Relaxed structures: F-43m TiNiSn(110) on Fd-3m ZnGa2O4(110)

2 cells of TiNiSn(110) on 1 of ZnGa2O4(110), with [001] along [1-10]; the film is strained by −0.1% and −0.1% in the plane and +0.2% along its normal. The learned potential PET-MAD placed the film on the substrate, for up to three pairs of terminations. DFT then relaxed up to 6 Å on each side of the interface, with the rest of the substrate held and the rest of the film rigid, and the same atoms of each slab alone.

The interface (28 Ga, 22 Ni, 56 O, 22 Sn, 22 Ti and 14 Zn atoms), relaxed in r2SCAN+rVV10:
164
Lattice="5.8848 0 0 0 8.3223 0 0 0 57.6" pbc="T T F"
O 2.953 4.869 7.211
O 2.944 1.288 7.591
Ga 2.947 3.179 7.634
Zn 2.944 6.181 8.605
O 1.428 7.407 8.915
O 4.459 7.407 8.915
Ga 1.605 0.915 8.993
Ga 4.281 0.913 8.996
O 1.551 2.928 8.96
O 4.336 2.924 8.966
Zn 0 3.943 9.218
O 0.002 0.962 10.099
Ga 0.002 7.223 10.172
O 2.943 1.165 10.364
Ga 2.942 3.124 10.446
O 2.942 5.07 10.476
O 0.001 5.299 10.488
Zn 0 2.032 11.81
O 1.576 3.222 11.847
O 4.307 3.221 11.847
Ga 1.485 5.237 11.828
Ga 4.399 5.237 11.827
O 1.31 7.183 11.812
O 4.574 7.184 11.813
Zn 2.942 8.228 11.886
O 2.942 5.106 13.157
O 0 5.296 13.157
Ga 2.942 3.121 13.291
Ga 0 7.282 13.291
O 0 0.945 13.426
O 2.942 1.135 13.426
Ga 1.471 1.04 14.763
Ga 4.414 1.04 14.763
O 1.605 3.026 14.763
O 4.279 3.026 14.763
Zn 0 4.161 14.763
Zn 2.942 6.242 14.763
O 1.337 7.377 14.763
O 4.548 7.377 14.763
O 0 0.945 16.099
O 2.942 1.135 16.099
Ga 2.942 3.121 16.234
Ga 0 7.282 16.234
O 2.942 5.106 16.368
O 0 5.296 16.368
Zn 2.942 0 17.705
Zn 0 2.081 17.705
O 1.605 3.216 17.705
O 4.279 3.216 17.705
Ga 1.471 5.202 17.705
Ga 4.414 5.202 17.705
O 1.337 7.187 17.705
O 4.548 7.187 17.705
O 2.942 5.106 19.042
O 0 5.296 19.042
Ga 2.942 3.121 19.176
Ga 0 7.282 19.176
O 0 0.945 19.31
O 2.942 1.135 19.31
Ga 1.471 1.04 20.647
Ga 4.414 1.04 20.647
O 1.605 3.026 20.647
O 4.279 3.026 20.647
Zn 0 4.161 20.647
Zn 2.942 6.242 20.647
O 1.337 7.377 20.647
O 4.548 7.377 20.647
O 0 0.945 21.984
O 2.942 1.135 21.984
Ga 2.942 3.121 22.119
Ga 0 7.282 22.119
O 2.942 5.106 22.253
O 0 5.296 22.253
O 1.592 3.221 23.547
Zn 5.877 2.079 23.58
O 4.285 3.226 23.577
Ga 1.453 5.213 23.59
Ga 4.403 5.212 23.573
O 1.307 7.182 23.603
O 4.551 7.174 23.579
Zn 2.941 8.285 23.569
O 2.921 5.09 24.902
Ga 2.936 3.107 24.985
O 5.842 5.258 24.968
O 2.983 1.169 25.137
O 5.83 1.029 25.248
Ga 5.807 7.237 25.163
Ga 1.502 0.954 26.304
O 1.528 3.014 26.374
Zn 2.899 6.41 26.357
O 4.451 7.467 26.436
Zn 5.785 4.073 26.525
O 1.298 7.42 26.453
O 4.138 3.035 26.603
Ga 4.407 0.996 26.662
O 2.69 0.961 27.809
Ga 2.697 3.406 27.834
O 3.321 5.329 27.991
Sn 5.428 1.333 29.287
Sn 5.468 5.439 29.419
Ti 2.374 1.295 29.576
Ni 1.091 3.417 29.572
Ti 2.423 5.46 29.573
Ni 0.986 7.535 29.579
Ni 4.003 1.302 31.509
Ti 5.459 3.357 31.524
Ni 3.999 5.454 31.495
Ti 5.49 7.564 31.463
Sn 2.531 3.386 31.639
Sn 2.556 7.543 31.585
Ti 2.509 1.298 33.627
Sn 5.45 1.293 33.617
Ti 2.501 5.468 33.639
Sn 5.445 5.471 33.602
Ni 1.046 7.544 33.625
Ni 1.022 3.383 33.655
Ni 3.981 1.302 35.706
Sn 2.507 3.383 35.705
Ti 5.45 3.383 35.706
Ni 3.981 5.464 35.706
Sn 2.507 7.544 35.705
Ti 5.45 7.545 35.706
Ti 2.507 1.303 37.793
Sn 5.449 1.302 37.792
Ni 1.039 3.383 37.793
Ti 2.507 5.464 37.793
Sn 5.449 5.463 37.792
Ni 1.039 7.544 37.793
Ni 3.981 1.302 39.88
Sn 2.507 3.383 39.879
Ti 5.45 3.383 39.88
Ni 3.981 5.464 39.88
Sn 2.507 7.544 39.879
Ti 5.45 7.545 39.88
Ti 2.507 1.303 41.968
Sn 5.449 1.302 41.967
Ni 1.039 3.383 41.968
Ti 2.507 5.464 41.968
Sn 5.449 5.463 41.967
Ni 1.039 7.544 41.968
Ni 3.981 1.302 44.055
Sn 2.507 3.383 44.054
Ti 5.45 3.383 44.055
Ni 3.981 5.464 44.055
Sn 2.507 7.544 44.054
Ti 5.45 7.545 44.055
Ti 2.511 1.304 46.119
Sn 5.451 1.303 46.141
Ni 1.038 3.383 46.122
Ti 2.511 5.465 46.119
Sn 5.451 5.464 46.141
Ni 1.038 7.544 46.122
Ni 3.973 1.303 48.221
Sn 2.52 3.385 48.178
Ni 3.973 5.464 48.221
Sn 2.52 7.546 48.178
Ti 5.45 3.385 48.252
Ti 5.45 7.546 48.252
Ti 2.409 1.307 50.161
Ni 0.974 3.386 50.17
Ti 2.409 5.468 50.161
Ni 0.974 7.547 50.17
Sn 5.371 1.304 50.445
Sn 5.371 5.465 50.445

The strained slab of F-43m TiNiSn(110) alone (22 Ni, 22 Sn and 22 Ti atoms), relaxed in r2SCAN+rVV10:
66
Lattice="5.8848 0 0 0 8.3223 0 0 0 34.56" pbc="T T F"
Sn 5.194 1.309 6.68
Sn 5.194 5.47 6.68
Ti 2.275 1.309 6.997
Ni 0.868 3.39 7.003
Ti 2.275 5.47 6.997
Ni 0.867 7.551 7.003
Ni 3.813 1.309 8.922
Ti 5.333 3.39 8.889
Ni 3.813 5.47 8.922
Ti 5.333 7.551 8.889
Sn 2.396 3.39 8.991
Sn 2.396 7.551 8.991
Ti 2.355 1.309 11.033
Sn 5.301 1.309 11.007
Ni 0.896 3.39 11.036
Ti 2.355 5.47 11.033
Sn 5.301 5.47 11.007
Ni 0.896 7.551 11.036
Ni 3.843 1.309 13.105
Sn 2.369 3.389 13.105
Ti 5.311 3.39 13.105
Ni 3.843 5.47 13.105
Sn 2.369 7.55 13.105
Ti 5.311 7.551 13.105
Ti 2.369 1.309 15.193
Sn 5.311 1.308 15.192
Ni 0.9 3.389 15.193
Ti 2.369 5.47 15.193
Sn 5.311 5.47 15.192
Ni 0.9 7.551 15.193
Ni 3.843 1.309 17.28
Sn 2.369 3.389 17.279
Ti 5.311 3.39 17.28
Ni 3.843 5.47 17.28
Sn 2.369 7.55 17.279
Ti 5.311 7.551 17.28
Ti 2.369 1.309 19.368
Sn 5.311 1.308 19.367
Ni 0.9 3.389 19.368
Ti 2.369 5.47 19.368
Sn 5.311 5.47 19.367
Ni 0.9 7.551 19.368
Ni 3.843 1.309 21.455
Sn 2.369 3.389 21.454
Ti 5.311 3.39 21.455
Ni 3.843 5.47 21.455
Sn 2.369 7.55 21.454
Ti 5.311 7.551 21.455
Ti 2.373 1.31 23.519
Sn 5.313 1.309 23.541
Ni 0.9 3.389 23.522
Ti 2.373 5.471 23.519
Sn 5.313 5.47 23.541
Ni 0.9 7.55 23.522
Ni 3.835 1.31 25.62
Sn 2.381 3.391 25.578
Ni 3.835 5.471 25.62
Sn 2.381 7.552 25.578
Ti 5.311 3.391 25.652
Ti 5.311 7.553 25.652
Ti 2.27 1.313 27.561
Ni 0.836 3.392 27.57
Ti 2.27 5.474 27.561
Ni 0.836 7.553 27.57
Sn 5.233 1.31 27.845
Sn 5.233 5.471 27.845
